Relaxed structures: In0.5625Al0.0625Ga0.375As/In0.5625Al0.4375P on InP(001)

Each layer is strained to the substrate's lattice, and an alloy is one quasirandom cell.

A superlattice of the two layers (Al13As24Ga7In28P24), relaxed in r2SCAN:
96
Lattice="8.3226 0 0 0 8.3226 0 0 0 34.1636" pbc="T T T"
Al 4.199 4.162 0.689
In 8.285 4.169 0.688
In 8.278 8.32 0.694
In 4.198 8.319 0.763
As 2.178 4.158 2.072
As 6.145 4.098 2.198
As 2.058 8.315 2.242
As 6.259 0.077 2.367
In 2.09 2.138 3.719
Ga 6.233 2.148 3.701
In 2.092 6.173 3.729
In 6.232 6.188 3.775
As 4.272 2.179 5.184
As 8.214 2.191 5.169
As 0.013 6.135 5.31
As 4.15 6.142 5.329
In 4.196 0.041 6.7
In 8.285 0.042 6.702
Ga 4.196 4.116 6.698
Ga 8.289 4.12 6.693
As 2.08 4.052 8.015
As 6.245 4.155 8.12
As 2.089 0.105 8.211
As 6.23 8.318 8.316
Ga 2.094 2.137 9.552
Ga 6.234 2.129 9.565
In 2.099 6.184 9.575
Ga 6.234 6.185 9.58
As 0.004 2.107 10.879
As 4.162 2.204 10.938
As 8.218 6.229 11.003
As 4.276 6.125 11.065
In 4.195 0.047 12.44
In 8.278 0.052 12.499
Al 4.199 4.119 12.487
In 8.287 4.122 12.523
As 2.194 4.154 13.893
As 2.102 0.001 13.981
As 6.13 4.032 14.014
As 6.207 0.131 14.101
In 2.126 2.105 15.515
In 2.136 6.212 15.503
In 6.196 6.219 15.467
Ga 6.191 2.109 15.557
As 8.233 2.082 16.928
As 8.311 6.244 16.966
As 4.245 2.171 17.077
As 4.186 6.151 17.117
In 8.284 0.003 18.531
Al 4.194 4.162 18.537
In 8.287 4.159 18.499
In 4.194 0.001 18.571
P 2.171 4.237 19.817
P 6.149 4.156 19.93
P 2.068 8.242 19.981
P 6.249 0.006 20.092
Al 2.092 6.187 21.2
Al 6.229 6.192 21.232
In 2.091 2.132 21.281
Al 6.228 2.131 21.259
P 0.002 6.121 22.451
P 4.157 6.136 22.472
P 4.281 2.179 22.618
P 8.202 2.189 22.594
Al 4.193 4.199 23.882
Al 8.289 4.197 23.876
In 4.195 8.277 23.892
In 8.281 8.276 23.89
P 2.078 4.166 25.072
P 6.243 4.284 25.19
P 2.085 0.004 25.284
P 6.229 8.217 25.404
In 2.097 2.148 26.648
In 2.096 6.184 26.643
Al 6.231 6.19 26.647
In 6.229 2.147 26.654
P 4.276 6.112 28.025
P 8.212 6.221 27.959
P 0.004 2.092 28.089
P 4.16 2.202 28.154
In 4.196 8.278 29.421
Al 4.195 4.201 29.465
In 8.286 4.202 29.491
In 8.282 8.274 29.476
P 2.19 4.295 30.777
P 6.13 4.17 30.891
P 2.104 8.195 30.866
P 6.21 8.317 30.98
In 2.125 2.108 32.126
Al 6.201 2.106 32.161
Al 2.124 6.217 32.187
Al 6.205 6.219 32.176
P 8.224 2.089 33.399
P 8.311 6.235 33.356
P 4.264 2.164 33.545
P 4.182 6.157 33.502
